Relaxed surfaces of Rb2MgSiTe2Se2 (P21212)

Miller indices refer to the conventional cell with roughly a = 8.5 Å, b = 6.9 Å, c = 8.5 Å. A slab's termination, or an adsorbate's site, needn't be the most stable one. Unless it was free, the lattice is the bulk crystal's, which may come from another functional.

A (101) slab (6 Mg, 12 Rb, 12 Se, 6 Si and 12 Te atoms), relaxed in r2SCAN+rVV10 with the first 22 atoms held:
48
Lattice="6.8759 0 0 0 12.0545 0 0 0 33.756" pbc="T T F"
Te 1.918 7.56 12.871
Rb 3.438 10.71 13.696
Rb 0 10.654 13.752
Rb 0 4.345 14.033
Rb 3.438 4.4 13.977
Te 5.356 7.495 14.858
Se 1.948 1.525 15.101
Se 4.927 3.264 16.848
Te 4.958 11.522 16.85
Mg 0 1.49 16.874
Si 3.438 1.494 16.871
Se 1.489 5.737 16.908
Si 0 7.507 16.885
Mg 3.438 7.51 16.882
Te 1.52 9.534 16.906
Se 5.386 7.476 18.655
Te 1.918 1.506 18.898
Rb 3.438 4.656 19.723
Rb 0 4.6 19.779
Rb 3.438 10.401 20.004
Rb 0 10.345 20.06
Te 5.356 1.441 20.885
Rb 6.84 10.298 8.493
Rb 3.357 10.683 8.491
Te 5.425 1.509 8.766
Se 1.96 7.687 9.087
Te 4.876 5.445 10.659
Si 0.007 1.617 10.845
Mg 3.484 1.764 10.825
Te 1.472 3.645 10.778
Si 3.436 7.485 10.847
Mg 0.026 7.297 10.852
Se 4.996 9.206 10.939
Se 1.552 11.94 10.952
Se 5.384 1.515 12.6
Se 1.946 7.486 21.156
Se 4.99 9.115 22.804
Se 1.558 11.849 22.817
Si 6.874 1.516 22.909
Mg 3.464 1.704 22.904
Mg 0.047 7.237 22.931
Si 3.445 7.384 22.911
Te 4.91 5.356 22.978
Te 1.438 3.556 23.097
Se 5.398 1.314 24.669
Te 1.987 7.492 24.99
Rb 6.794 10.372 25.265
Rb 3.402 10.757 25.263
